Relaxed structures from a DFT study of interstitial H near the interface of pseudomorphic Al0.25Ga0.75N on GaN(0001)

They can include metastable forms and reference structures, such as a clean host or a free molecule. Learned potentials proposed many of the starting structures, and made any amorphous part.

A periodic cell (Al20Ga140HN160, charge +1), relaxed in r2SCAN:
321
Lattice="12.7344 0 0 0 11.0283 0 0 0 25.7721" pbc="T T T"
N -0.001 1.838 0.713
N 3.183 1.836 0.668
N 6.367 1.838 0.71
N 9.549 1.837 0.667
N 1.59 4.592 0.713
N 4.778 4.593 0.711
N 7.958 4.592 0.709
N 11.144 4.592 0.712
N 6.368 7.35 0.663
N 3.184 7.353 0.713
N 9.551 7.351 0.709
N 12.733 7.35 0.668
N 1.593 10.106 0.713
N 4.774 10.106 0.71
N 7.961 10.106 0.709
N 11.14 10.105 0.714
Ga 1.597 0.92 1.343
Ga 4.77 0.92 1.341
Ga 7.963 0.919 1.34
Ga 11.136 0.92 1.342
Ga 3.184 3.668 1.342
Ga 9.55 3.668 1.342
Ga 1.587 6.435 1.342
Ga 4.782 6.435 1.341
Ga 7.953 6.434 1.339
Ga 11.147 6.434 1.343
Ga -0.001 9.182 1.344
Ga 6.367 9.182 1.339
Ga 0 3.674 1.355
Ga 6.367 3.674 1.352
Ga 3.184 9.189 1.354
Ga 9.549 9.187 1.352
N 1.592 0.919 3.294
N 4.772 0.919 3.292
N 7.959 0.918 3.292
N 11.139 0.919 3.293
N 3.182 3.673 3.293
N 6.366 3.675 3.299
N 9.549 3.673 3.293
N 12.733 3.675 3.301
N 1.589 6.433 3.293
N 4.776 6.433 3.293
N 7.956 6.433 3.291
N 11.143 6.432 3.293
N 3.182 9.189 3.301
N 6.366 9.187 3.291
N 9.549 9.188 3.3
N 12.733 9.187 3.294
Ga 3.182 1.837 3.935
Ga 6.366 1.836 3.931
Ga 9.549 1.836 3.935
Ga 12.733 1.836 3.933
Ga 1.591 4.594 3.933
Ga 4.774 4.594 3.932
Ga 7.958 4.594 3.932
Ga 11.14 4.594 3.933
Ga 3.183 7.35 3.932
Ga 9.549 7.35 3.932
Ga 6.366 7.351 3.934
Ga 12.733 7.351 3.936
Ga 1.59 10.108 3.933
Ga 4.775 10.108 3.932
Ga 7.956 10.108 3.931
Ga 11.141 10.108 3.932
N 3.181 1.837 5.887
N 6.365 1.837 5.885
N 9.548 1.837 5.887
N 12.732 1.837 5.886
N 1.59 4.594 5.886
N 4.773 4.594 5.885
N 7.957 4.595 5.885
N 11.14 4.594 5.886
N 3.181 7.351 5.885
N 6.365 7.351 5.886
N 9.548 7.351 5.885
N 12.732 7.351 5.888
N 1.589 10.109 5.886
N 4.774 10.109 5.885
N 7.956 10.108 5.885
N 11.14 10.109 5.885
Ga 1.589 0.918 6.521
Ga 4.773 0.918 6.521
Ga 7.955 0.918 6.52
Ga 11.14 0.918 6.521
Ga 3.181 3.676 6.521
Ga 6.364 3.675 6.52
Ga 9.548 3.676 6.521
Ga 12.732 3.675 6.522
Ga 1.59 6.432 6.521
Ga 4.773 6.432 6.521
Ga 7.956 6.432 6.521
Ga 11.139 6.432 6.521
Ga 3.181 9.19 6.521
Ga 6.364 9.19 6.521
Ga 9.548 9.19 6.52
Ga 12.732 9.19 6.521
N 1.588 0.919 8.477
N 4.772 0.919 8.476
N 7.954 0.918 8.475
N 11.139 0.919 8.476
N 3.18 3.676 8.476
N 6.363 3.676 8.478
N 9.547 3.676 8.476
N 12.731 3.676 8.479
N 1.589 6.433 8.477
N 4.772 6.433 8.475
N 7.955 6.433 8.475
N 11.139 6.433 8.476
N 3.18 9.19 8.478
N 6.363 9.19 8.476
N 9.547 9.19 8.477
N 12.731 9.191 8.475
Ga 3.18 1.838 9.107
Ga 6.363 1.837 9.11
Ga 9.546 1.837 9.106
Ga 12.731 1.836 9.11
Ga 1.59 4.596 9.11
Ga 4.771 4.596 9.109
Ga 7.955 4.596 9.108
Ga 11.137 4.596 9.109
Ga 3.181 7.351 9.109
Ga 6.364 7.352 9.107
Ga 9.546 7.351 9.108
Ga 12.731 7.353 9.106
Ga 1.587 10.11 9.109
Ga 4.773 10.11 9.11
Ga 7.954 10.11 9.109
Ga 11.14 10.109 9.108
N 3.18 1.838 11.062
N 6.362 1.836 11.068
N 9.545 1.837 11.061
N 12.73 1.836 11.07
N 1.59 4.597 11.07
N 4.769 4.597 11.068
N 7.955 4.597 11.067
N 11.135 4.597 11.07
N 3.181 7.351 11.067
N 6.363 7.353 11.063
N 9.545 7.351 11.067
N 12.73 7.354 11.061
N 1.586 10.111 11.068
N 4.774 10.112 11.068
N 7.952 10.111 11.067
N 11.14 10.11 11.067
Ga 1.591 0.919 11.698
Ga 4.769 0.92 11.702
Ga 7.954 0.919 11.7
Ga 11.134 0.919 11.696
Ga 3.181 3.674 11.698
Ga 6.362 3.676 11.689
Ga 9.543 3.673 11.695
Ga 12.729 3.677 11.688
Ga 1.587 6.437 11.697
Ga 4.773 6.435 11.7
Ga 7.952 6.435 11.7
Ga 11.139 6.438 11.695
Ga 3.18 9.191 11.69
Ga 6.362 9.189 11.701
Ga 9.545 9.191 11.689
Ga 12.73 9.19 11.699
N 6.361 3.676 13.641
N 12.727 3.678 13.647
N 3.179 9.192 13.642
N 9.544 9.191 13.64
N 1.619 0.937 13.664
N 4.738 0.939 13.666
N 7.982 0.937 13.664
N 11.102 0.935 13.661
N 3.18 3.641 13.664
N 9.54 3.639 13.661
N 1.557 6.457 13.662
N 4.802 6.452 13.665
N 7.923 6.451 13.665
N 11.168 6.457 13.661
N 6.362 9.155 13.665
N 12.729 9.157 13.664
Ga 11.125 4.603 14.249
Al 3.178 1.839 14.264
Ga 6.361 1.838 14.275
Al 9.542 1.836 14.259
Ga 12.727 1.829 14.257
Ga 1.594 4.603 14.257
Ga 4.772 4.597 14.273
Ga 7.95 4.596 14.272
Ga 3.182 7.356 14.273
Al 6.362 7.354 14.263
Ga 9.543 7.355 14.271
Al 12.73 7.356 14.259
Ga 1.588 10.108 14.272
Ga 4.771 10.111 14.275
Ga 7.952 10.11 14.275
Ga 11.136 10.107 14.272
N 3.173 1.843 16.167
N 9.543 1.836 16.16
N 6.36 1.874 16.236
N 12.722 1.874 16.225
N 1.554 4.585 16.225
N 4.801 4.58 16.238
N 7.92 4.577 16.236
N 11.146 4.59 16.221
N 3.181 7.391 16.236
N 6.364 7.353 16.162
N 9.545 7.388 16.235
N 12.731 7.354 16.16
N 1.617 10.093 16.237
N 4.74 10.095 16.236
N 7.985 10.091 16.236
N 11.106 10.09 16.235
Al 12.7 3.694 16.709
Ga 1.588 0.918 16.827
Ga 4.763 0.924 16.838
Ga 7.954 0.919 16.835
Ga 11.125 0.918 16.826
Ga 3.183 3.678 16.827
Al 6.361 3.674 16.83
Ga 9.535 3.665 16.821
Ga 1.585 6.445 16.826
Ga 4.78 6.44 16.836
Ga 7.947 6.436 16.833
Ga 11.142 6.447 16.821
Al 3.182 9.194 16.83
Ga 6.362 9.185 16.837
Al 9.543 9.19 16.829
Ga 12.728 9.186 16.834
H 0.98 3.101 18.418
N 0.115 3.609 18.663
N 6.371 3.671 18.726
N 3.186 9.202 18.725
N 9.544 9.175 18.724
N 1.604 0.948 18.802
N 4.732 0.944 18.798
N 7.984 0.934 18.796
N 11.08 0.912 18.793
N 3.169 3.648 18.802
N 9.573 3.626 18.789
N 7.929 6.444 18.795
N 11.195 6.433 18.789
N 1.568 6.486 18.793
N 4.81 6.452 18.797
N 6.364 9.15 18.797
N 12.73 9.154 18.797
Al 3.182 1.838 19.416
Ga 6.362 1.84 19.406
Al 9.535 1.823 19.407
Ga 4.795 4.594 19.404
Ga 7.948 4.589 19.404
Ga 11.079 4.628 19.432
Al 0.005 7.364 19.408
Ga 3.205 7.384 19.407
Al 6.37 7.352 19.402
Ga 9.544 7.353 19.404
Ga 1.601 10.098 19.406
Ga 4.773 10.112 19.406
Ga 7.959 10.1 19.405
Ga 11.12 10.077 19.408
Ga 12.674 1.708 19.48
Ga 1.676 4.707 19.478
N 3.18 1.838 21.298
N 9.55 1.831 21.292
N 11.192 4.564 21.346
N 6.371 7.348 21.29
N 0.004 7.351 21.292
N 6.366 1.873 21.361
N 12.726 1.864 21.387
N 1.565 4.585 21.386
N 4.811 4.574 21.36
N 7.934 4.569 21.357
N 3.187 7.392 21.362
N 9.558 7.38 21.357
N 1.625 10.089 21.361
N 4.744 10.09 21.361
N 7.993 10.085 21.36
N 11.107 10.085 21.363
Ga 1.609 0.913 21.989
Ga 4.771 0.919 21.975
Ga 7.96 0.915 21.974
Ga 11.117 0.908 21.997
Al 0.009 3.669 21.983
Ga 3.198 3.663 21.988
Al 6.371 3.672 21.972
Ga 9.548 3.655 21.977
Ga 4.787 6.436 21.974
Ga 7.954 6.432 21.972
Ga 11.157 6.441 21.977
Ga 1.59 6.457 21.996
Ga 0 9.184 21.977
Al 3.188 9.192 21.975
Ga 6.367 9.179 21.971
Al 9.548 9.183 21.974
N 1.627 0.936 23.932
N 4.74 0.938 23.926
N 7.994 0.936 23.924
N 11.105 0.934 23.936
N 3.185 3.634 23.931
N 9.555 3.633 23.922
N 0.002 3.673 23.863
N 6.369 3.674 23.86
N 7.926 6.449 23.922
N 11.18 6.447 23.922
N 1.559 6.454 23.936
N 4.811 6.451 23.924
N 0 9.147 23.926
N 6.367 9.147 23.923
N 3.183 9.189 23.863
N 9.551 9.185 23.861
Ga 0 1.839 24.541
Al 3.186 1.835 24.549
Ga 6.367 1.841 24.535
Al 9.547 1.835 24.548
Ga 1.59 4.591 24.541
Ga 4.784 4.592 24.538
Ga 7.956 4.591 24.534
Ga 11.148 4.589 24.54
Al 0 7.351 24.549
Ga 3.189 7.358 24.54
Al 6.369 7.35 24.541
Ga 9.55 7.352 24.535
Ga 1.597 10.102 24.54
Ga 4.773 10.105 24.535
Ga 7.962 10.103 24.534
Ga 11.137 10.099 24.541

A periodic cell (Al20Ga140HN160, charge +1), relaxed in r2SCAN:
321
Lattice="12.7344 0 0 0 11.0283 0 0 0 25.7721" pbc="T T T"
N 3.183 1.842 0.672
N 6.366 1.844 0.717
N 9.55 1.841 0.67
N 12.733 1.843 0.716
N 1.589 4.598 0.715
N 4.776 4.597 0.713
N 7.956 4.598 0.715
N 11.143 4.599 0.716
N -0.001 7.357 0.667
N 3.183 7.357 0.713
N 6.366 7.355 0.668
N 9.55 7.359 0.712
N 1.592 10.11 0.717
N 4.773 10.111 0.715
N 7.96 10.111 0.715
N 11.14 10.113 0.715
Ga 1.597 0.925 1.345
Ga 4.769 0.925 1.346
Ga 7.963 0.925 1.344
Ga 11.136 0.926 1.347
Ga 3.183 3.674 1.345
Ga 9.549 3.674 1.345
Ga 1.585 6.44 1.344
Ga 4.78 6.439 1.343
Ga 7.953 6.44 1.343
Ga 11.146 6.441 1.344
Ga 6.366 9.186 1.344
Ga 12.733 9.187 1.346
Ga -0.001 3.68 1.357
Ga 6.365 3.68 1.356
Ga 3.183 9.192 1.356
Ga 9.55 9.193 1.357
N 1.592 0.922 3.297
N 4.772 0.922 3.297
N 7.96 0.922 3.296
N 11.139 0.922 3.297
N 3.182 3.676 3.297
N 6.366 3.678 3.304
N 9.549 3.676 3.296
N 12.733 3.678 3.304
N 1.588 6.436 3.296
N 4.776 6.436 3.295
N 7.956 6.436 3.295
N 11.143 6.436 3.296
N 3.182 9.192 3.303
N 6.366 9.19 3.296
N 9.55 9.192 3.304
N 12.733 9.19 3.297
Ga -0.001 1.839 3.936
Ga 3.183 1.84 3.938
Ga 6.366 1.839 3.935
Ga 9.549 1.84 3.939
Ga 1.591 4.598 3.935
Ga 4.774 4.598 3.935
Ga 7.959 4.598 3.935
Ga 11.14 4.597 3.935
Ga -0.001 7.354 3.939
Ga 3.183 7.353 3.934
Ga 6.366 7.354 3.937
Ga 9.55 7.353 3.935
Ga 1.59 10.111 3.935
Ga 4.775 10.111 3.935
Ga 7.957 10.111 3.935
Ga 11.142 10.111 3.936
N 3.182 1.838 5.891
N 6.366 1.838 5.888
N 9.55 1.838 5.891
N 12.733 1.838 5.889
N 1.591 4.595 5.889
N 4.774 4.596 5.888
N 7.958 4.596 5.888
N 11.141 4.595 5.889
N -0.001 7.352 5.891
N 3.183 7.352 5.888
N 6.366 7.352 5.889
N 9.55 7.352 5.889
N 1.59 10.11 5.889
N 4.775 10.109 5.888
N 7.958 10.11 5.889
N 11.142 10.11 5.89
Ga 1.59 0.919 6.524
Ga 4.774 0.919 6.524
Ga 7.957 0.919 6.524
Ga 11.142 0.919 6.525
Ga 3.182 3.677 6.524
Ga 6.366 3.676 6.524
Ga 9.549 3.677 6.524
Ga 12.733 3.676 6.524
Ga 1.591 6.433 6.524
Ga 4.774 6.433 6.524
Ga 7.958 6.433 6.524
Ga 11.141 6.433 6.524
Ga -0.001 9.191 6.525
Ga 3.183 9.19 6.524
Ga 6.366 9.19 6.524
Ga 9.549 9.19 6.524
N 1.59 0.918 8.48
N 4.774 0.917 8.478
N 7.957 0.918 8.48
N 11.141 0.917 8.481
N 3.182 3.675 8.479
N 6.365 3.675 8.481
N 9.549 3.675 8.48
N 12.733 3.674 8.482
N 1.591 6.431 8.479
N 4.774 6.432 8.479
N 7.957 6.431 8.479
N 11.141 6.431 8.479
N 3.183 9.188 8.481
N 6.365 9.189 8.478
N 9.549 9.188 8.482
N 12.733 9.189 8.48
Ga -0.001 1.835 9.113
Ga 3.183 1.837 9.11
Ga 6.365 1.836 9.112
Ga 9.549 1.837 9.111
Ga 1.592 4.594 9.112
Ga 4.773 4.594 9.113
Ga 7.958 4.594 9.112
Ga 11.14 4.594 9.112
Ga -0.001 7.349 9.11
Ga 3.183 7.349 9.112
Ga 9.549 7.348 9.112
Ga 6.366 7.351 9.11
Ga 1.59 10.108 9.111
Ga 4.775 10.108 9.112
Ga 7.956 10.108 9.111
Ga 11.142 10.108 9.113
N 3.183 1.836 11.065
N 6.365 1.833 11.07
N 9.549 1.835 11.069
N 12.733 1.832 11.074
N 1.593 4.593 11.071
N 4.772 4.594 11.071
N 7.959 4.594 11.071
N 11.139 4.594 11.072
N -0.001 7.347 11.066
N 3.183 7.346 11.071
N 6.366 7.349 11.066
N 9.549 7.344 11.07
N 1.59 10.107 11.07
N 4.777 10.108 11.07
N 7.954 10.107 11.069
N 11.144 10.106 11.074
Ga 1.595 0.916 11.7
Ga 4.772 0.917 11.704
Ga 7.956 0.916 11.7
Ga 11.139 0.917 11.702
Ga -0.001 3.675 11.691
Ga 3.183 3.671 11.704
Ga 6.365 3.673 11.693
Ga 9.548 3.674 11.702
Ga 1.59 6.43 11.704
Ga 4.776 6.431 11.704
Ga 7.955 6.431 11.704
Ga 11.143 6.431 11.704
Ga 0.002 9.182 11.698
Ga 3.184 9.186 11.692
Ga 6.365 9.185 11.703
Ga 9.546 9.184 11.687
N -0.001 3.675 13.645
N 6.365 3.672 13.644
N 3.184 9.186 13.644
N 9.544 9.181 13.64
N 1.625 0.932 13.666
N 4.743 0.933 13.668
N 7.984 0.932 13.664
N 11.11 0.93 13.676
N 3.183 3.636 13.668
N 9.548 3.639 13.667
N 1.561 6.446 13.668
N 4.805 6.447 13.668
N 7.925 6.447 13.668
N 11.172 6.446 13.671
N 0.004 9.145 13.664
N 6.365 9.15 13.668
Ga 11.141 10.087 14.247
Ga 0.008 1.838 14.26
Al 3.185 1.835 14.265
Ga 6.363 1.836 14.277
Al 9.538 1.838 14.25
Ga 1.594 4.592 14.277
Ga 4.774 4.592 14.279
Ga 7.954 4.592 14.276
Ga 11.141 4.59 14.278
Al 0.001 7.343 14.264
Ga 3.184 7.348 14.278
Al 6.364 7.349 14.266
Ga 9.547 7.344 14.277
Ga 1.595 10.104 14.273
Ga 4.774 10.105 14.277
Ga 7.954 10.105 14.274
N 3.182 1.835 16.165
N 9.541 1.832 16.154
N 6.364 1.872 16.239
N 12.732 1.863 16.234
N 1.561 4.571 16.241
N 4.805 4.575 16.24
N 7.925 4.573 16.24
N 11.172 4.568 16.246
N 0 7.343 16.165
N 6.366 7.349 16.164
N 3.183 7.384 16.239
N 9.549 7.381 16.241
N 1.623 10.088 16.238
N 4.744 10.088 16.239
N 7.988 10.088 16.238
N 11.112 10.057 16.221
Ga 11.13 0.877 16.691
Ga 1.603 0.916 16.831
Ga 4.769 0.918 16.838
Ga 7.953 0.917 16.836
Al 0.006 3.673 16.83
Ga 3.186 3.666 16.841
Al 6.362 3.674 16.837
Ga 9.541 3.67 16.834
Ga 1.59 6.432 16.837
Ga 4.78 6.433 16.84
Ga 7.948 6.434 16.837
Ga 11.147 6.431 16.839
Ga 0.011 9.17 16.824
Al 3.187 9.185 16.835
Ga 6.363 9.179 16.839
Al 9.541 9.18 16.824
H 11.172 2.056 18.432
N 6.365 3.679 18.733
N 12.731 3.659 18.736
N 3.185 9.187 18.73
N 9.555 9.216 18.724
N 1.654 0.926 18.798
N 4.743 0.933 18.797
N 7.963 0.932 18.8
N 11.092 1.076 18.752
N 3.181 3.638 18.802
N 9.546 3.632 18.805
N 1.557 6.457 18.797
N 4.808 6.452 18.8
N 7.928 6.461 18.798
N 11.176 6.455 18.801
N 0.001 9.169 18.792
N 6.367 9.15 18.799
Al 3.207 1.841 19.41
Ga 6.345 1.85 19.412
Ga 1.594 4.605 19.409
Ga 4.779 4.597 19.41
Ga 7.943 4.605 19.41
Ga 11.145 4.6 19.422
Al 0.004 7.348 19.406
Ga 3.188 7.357 19.409
Al 6.363 7.353 19.407
Ga 9.547 7.356 19.408
Ga 11.143 10.023 19.428
Ga 1.617 10.099 19.416
Ga 4.771 10.104 19.409
Ga 7.947 10.106 19.414
Ga 0.149 1.871 19.491
Al 9.434 1.861 19.463
N 3.183 1.842 21.297
N 9.537 1.843 21.318
N 6.366 7.356 21.294
N 12.732 7.364 21.291
N 11.109 10.116 21.345
N 0.011 1.88 21.396
N 6.363 1.881 21.367
N 1.556 4.582 21.363
N 4.806 4.58 21.365
N 7.925 4.583 21.364
N 11.174 4.581 21.37
N 3.183 7.393 21.364
N 9.552 7.402 21.36
N 1.626 10.095 21.367
N 4.741 10.094 21.365
N 7.988 10.096 21.366
Ga 1.618 0.918 22.003
Ga 4.768 0.925 21.981
Ga 7.947 0.921 21.995
Ga 11.13 0.94 21.986
Al 0.001 3.694 21.992
Ga 3.184 3.674 21.978
Al 6.364 3.682 21.978
Ga 9.544 3.685 21.989
Ga 1.586 6.444 21.976
Ga 4.781 6.439 21.976
Ga 7.949 6.445 21.976
Ga 11.148 6.447 21.978
Ga 0.008 9.189 21.981
Al 3.187 9.19 21.978
Ga 6.362 9.183 21.978
Al 9.542 9.199 21.977
N 1.628 0.942 23.941
N 4.739 0.943 23.931
N 7.99 0.943 23.937
N 11.107 0.945 23.928
N 3.181 3.64 23.929
N 9.549 3.642 23.933
N 6.367 3.681 23.866
N 12.733 3.682 23.873
N 1.555 6.459 23.926
N 4.809 6.457 23.928
N 7.925 6.46 23.926
N 11.176 6.459 23.927
N 3.182 9.194 23.866
N 6.366 9.154 23.928
N 9.553 9.199 23.861
N 12.731 9.157 23.925
Ga 0 1.849 24.544
Ga 6.363 1.849 24.543
Ga 1.589 4.599 24.542
Ga 4.778 4.598 24.538
Ga 7.952 4.599 24.541
Ga 11.145 4.6 24.543
Ga 3.184 7.36 24.538
Al 6.366 7.356 24.545
Ga 9.55 7.363 24.537
Al 12.733 7.357 24.546
Ga 1.597 10.108 24.544
Ga 4.771 10.111 24.54
Ga 7.961 10.109 24.542
Ga 11.137 10.113 24.543
Al 3.186 1.844 24.553
Al 9.548 1.844 24.55

A periodic cell (Al20Ga140HN160, charge +1), relaxed in r2SCAN:
321
Lattice="12.7344 0 0 0 11.0283 0 0 0 25.7721" pbc="T T T"
N -0.001 1.841 0.717
N 3.182 1.839 0.67
N 6.366 1.841 0.718
N 9.55 1.838 0.672
N 1.589 4.595 0.715
N 4.776 4.595 0.717
N 7.957 4.595 0.718
N 11.144 4.595 0.717
N -0.001 7.353 0.672
N 3.183 7.355 0.716
N 6.367 7.353 0.672
N 9.55 7.354 0.718
N 1.593 10.11 0.717
N 4.773 10.109 0.717
N 7.96 10.109 0.719
N 11.14 10.109 0.718
Ga 1.596 0.923 1.345
Ga 4.769 0.923 1.344
Ga 7.963 0.923 1.345
Ga 11.137 0.923 1.346
Ga 3.183 3.671 1.343
Ga 9.55 3.671 1.345
Ga 1.586 6.437 1.344
Ga 4.78 6.437 1.344
Ga 7.953 6.437 1.345
Ga 11.147 6.437 1.345
Ga 0 9.185 1.345
Ga 6.366 9.185 1.345
Ga 0 3.677 1.357
Ga 6.366 3.677 1.356
Ga 3.183 9.191 1.355
Ga 9.55 9.191 1.357
N 1.593 0.921 3.298
N 4.773 0.921 3.298
N 7.961 0.921 3.299
N 11.141 0.921 3.299
N 0 3.677 3.306
N 3.183 3.675 3.297
N 6.367 3.677 3.305
N 9.551 3.675 3.298
N 1.59 6.435 3.298
N 4.777 6.435 3.297
N 7.957 6.435 3.298
N 11.144 6.435 3.299
N 0 9.189 3.298
N 3.183 9.191 3.305
N 6.367 9.189 3.298
N 9.551 9.191 3.306
Ga 0 1.838 3.936
Ga 3.183 1.839 3.938
Ga 6.367 1.838 3.935
Ga 9.551 1.839 3.939
Ga 1.593 4.597 3.935
Ga 4.774 4.597 3.934
Ga 7.96 4.596 3.935
Ga 11.142 4.596 3.936
Ga 0 7.353 3.938
Ga 3.184 7.352 3.934
Ga 6.367 7.353 3.938
Ga 9.551 7.352 3.935
Ga 1.591 10.111 3.935
Ga 4.776 10.111 3.934
Ga 7.958 10.111 3.935
Ga 11.143 10.111 3.936
N 0 1.839 5.892
N 3.184 1.84 5.892
N 6.368 1.839 5.89
N 9.552 1.839 5.893
N 1.593 4.597 5.891
N 4.776 4.597 5.889
N 7.961 4.596 5.89
N 11.143 4.596 5.891
N 0.001 7.354 5.893
N 3.184 7.354 5.889
N 6.368 7.353 5.891
N 9.552 7.353 5.891
N 1.592 10.111 5.891
N 4.776 10.111 5.889
N 7.96 10.111 5.891
N 11.143 10.111 5.892
Ga 1.592 0.921 6.525
Ga 4.776 0.92 6.523
Ga 7.96 0.92 6.524
Ga 11.144 0.92 6.526
Ga 0.001 3.678 6.525
Ga 3.185 3.678 6.523
Ga 6.368 3.678 6.523
Ga 9.552 3.678 6.525
Ga 1.593 6.435 6.523
Ga 4.776 6.435 6.523
Ga 7.96 6.434 6.524
Ga 11.143 6.435 6.524
Ga 0 9.193 6.525
Ga 3.184 9.192 6.523
Ga 6.368 9.192 6.523
Ga 9.552 9.192 6.525
N 1.592 0.921 8.482
N 4.777 0.921 8.479
N 7.961 0.921 8.482
N 11.144 0.921 8.485
N 0.002 3.678 8.485
N 3.185 3.679 8.479
N 6.369 3.678 8.482
N 9.553 3.677 8.482
N 1.593 6.436 8.48
N 4.776 6.435 8.479
N 7.96 6.434 8.48
N 11.144 6.435 8.481
N 0 9.193 8.482
N 3.184 9.193 8.482
N 6.368 9.192 8.479
N 9.552 9.192 8.485
Ga 0.002 1.839 9.115
Ga 3.186 1.841 9.108
Ga 6.369 1.839 9.11
Ga 9.552 1.84 9.112
Ga 1.596 4.599 9.111
Ga 4.777 4.599 9.11
Ga 7.962 4.597 9.112
Ga 11.143 4.598 9.113
Ga 0.001 7.354 9.109
Ga 3.186 7.354 9.111
Ga 6.368 7.354 9.109
Ga 9.552 7.352 9.112
Ga 1.592 10.112 9.112
Ga 4.778 10.111 9.11
Ga 7.958 10.111 9.111
Ga 11.144 10.111 9.114
N 0.002 1.839 11.08
N 3.187 1.842 11.065
N 6.37 1.838 11.07
N 9.553 1.839 11.074
N 1.599 4.603 11.071
N 4.777 4.6 11.069
N 7.965 4.596 11.072
N 11.142 4.599 11.074
N 9.552 7.349 11.073
N 0.001 7.356 11.067
N 3.187 7.354 11.07
N 6.369 7.354 11.065
N 1.591 10.113 11.073
N 4.779 10.112 11.069
N 7.956 10.111 11.071
N 11.145 10.113 11.079
Ga 1.601 0.922 11.7
Ga 4.777 0.921 11.698
Ga 7.959 0.919 11.7
Ga 11.143 0.922 11.703
Ga 0.005 3.686 11.688
Ga 3.189 3.679 11.7
Ga 6.369 3.679 11.691
Ga 9.553 3.677 11.705
Ga 1.594 6.441 11.701
Ga 4.779 6.437 11.703
Ga 7.957 6.433 11.702
Ga 11.147 6.437 11.703
Ga 0.003 9.19 11.703
Ga 3.187 9.193 11.692
Ga 6.366 9.188 11.703
Ga 9.547 9.188 11.689
N 0.01 3.688 13.643
N 6.37 3.678 13.643
N 3.184 9.198 13.644
N 9.544 9.185 13.644
N 1.629 0.944 13.67
N 4.748 0.938 13.661
N 7.989 0.934 13.668
N 11.116 0.937 13.689
N 3.191 3.647 13.665
N 9.557 3.638 13.676
N 7.926 6.446 13.666
N 1.565 6.464 13.665
N 4.808 6.456 13.666
N 11.178 6.453 13.67
N 0 9.16 13.674
N 6.366 9.154 13.669
Ga 0.008 1.848 14.233
Al 3.197 1.847 14.259
Ga 6.364 1.842 14.267
Al 9.544 1.837 14.254
Ga 1.608 4.613 14.27
Ga 4.782 4.602 14.279
Ga 7.96 4.593 14.281
Ga 11.149 4.598 14.277
Ga 9.548 7.341 14.271
Al 0.004 7.356 14.269
Ga 3.19 7.361 14.277
Al 6.368 7.352 14.268
Ga 1.595 10.114 14.277
Ga 4.777 10.113 14.278
Ga 7.954 10.106 14.276
Ga 11.136 10.098 14.257
N 9.501 1.836 16.161
N 3.224 1.857 16.156
N 6.351 1.885 16.229
N 0.219 2.012 16.196
N 1.611 4.636 16.23
N 4.821 4.589 16.238
N 7.937 4.561 16.242
N 11.188 4.575 16.241
N 6.371 7.35 16.165
N 9.539 7.345 16.232
N 0.002 7.362 16.169
N 3.199 7.409 16.237
N 11.075 10.015 16.23
N 1.621 10.101 16.242
N 4.747 10.1 16.24
N 7.986 10.086 16.245
Ga 4.778 0.925 16.849
H 12.22 1.683 16.816
Ga 3.206 3.687 16.846
Al 6.369 3.682 16.844
Al 0.064 3.803 16.846
Ga 4.784 6.443 16.847
Ga 7.94 6.414 16.849
Ga 11.151 6.44 16.848
Ga 1.609 6.476 16.849
Al 9.501 9.106 16.843
Al 3.192 9.197 16.843
Ga 6.354 9.173 16.849
Ga 1.705 0.912 16.856
Ga 7.877 0.916 16.852
Ga 9.562 3.679 16.86
Ga 0.012 9.18 16.86
Ga 10.691 0.65 16.974
N 0.003 3.683 18.724
N 6.367 3.675 18.735
N 3.182 9.195 18.733
N 9.545 9.184 18.731
N 1.626 0.94 18.799
N 4.741 0.939 18.804
N 7.986 0.937 18.803
N 11.083 0.922 18.808
N 3.186 3.641 18.801
N 9.553 3.637 18.808
N 7.923 6.448 18.804
N 1.562 6.459 18.804
N 4.807 6.455 18.803
N 11.176 6.453 18.803
N -0.001 9.154 18.808
N 6.364 9.151 18.804
Al 3.188 1.845 19.418
Ga 6.357 1.85 19.424
Ga 0.01 1.854 19.406
Al 9.523 1.855 19.442
Ga 1.598 4.6 19.419
Ga 4.783 4.596 19.416
Ga 7.948 4.593 19.419
Ga 11.15 4.595 19.419
Al 0.003 7.348 19.416
Ga 9.546 7.346 19.422
Ga 3.187 7.363 19.418
Al 6.364 7.351 19.415
Ga 1.601 10.105 19.421
Ga 4.768 10.107 19.418
Ga 7.956 10.1 19.421
Ga 11.136 10.065 19.449
N 3.181 1.84 21.299
N 9.546 1.838 21.31
N -0.001 7.353 21.3
N 6.367 7.352 21.299
N 6.365 1.876 21.373
N 12.726 1.874 21.351
N 1.558 4.576 21.367
N 4.808 4.577 21.369
N 7.925 4.575 21.37
N 11.174 4.576 21.368
N 3.183 7.392 21.37
N 9.549 7.389 21.371
N 1.622 10.091 21.37
N 4.741 10.091 21.369
N 7.991 10.09 21.37
N 11.107 10.087 21.381
Ga 1.596 0.924 21.979
Ga 4.765 0.922 21.983
Ga 7.958 0.92 21.989
Ga 11.133 0.923 21.986
Ga 3.184 3.67 21.981
Al 6.365 3.677 21.983
Ga 9.549 3.674 21.987
Al 12.733 3.677 21.977
Ga 1.585 6.438 21.981
Ga 4.781 6.438 21.981
Ga 7.949 6.437 21.983
Ga 11.149 6.437 21.983
Ga 0.004 9.179 21.989
Al 3.183 9.191 21.982
Ga 6.363 9.181 21.982
Al 9.544 9.186 21.988
N 1.623 0.941 23.928
N 4.738 0.94 23.933
N 7.992 0.939 23.936
N 11.107 0.939 23.932
N 3.182 3.637 23.931
N 9.55 3.637 23.934
N 6.366 3.676 23.87
N 12.733 3.674 23.865
N 1.556 6.453 23.931
N 4.809 6.454 23.932
N 7.923 6.453 23.933
N 11.177 6.453 23.933
N -0.001 9.15 23.935
N 3.182 9.191 23.869
N 6.366 9.15 23.932
N 9.549 9.19 23.873
Ga -0.001 1.843 24.543
Al 3.182 1.839 24.547
Ga 6.364 1.844 24.542
Ga 1.587 4.593 24.539
Ga 4.778 4.594 24.541
Ga 7.953 4.593 24.543
Ga 11.147 4.593 24.541
Ga 3.183 7.357 24.54
Al 6.366 7.353 24.549
Ga 9.55 7.355 24.543
Ga 1.595 10.108 24.541
Ga 4.77 10.107 24.541
Ga 7.96 10.106 24.544
Ga 11.137 10.106 24.543
Al 9.549 1.839 24.55
Al 0 7.351 24.55
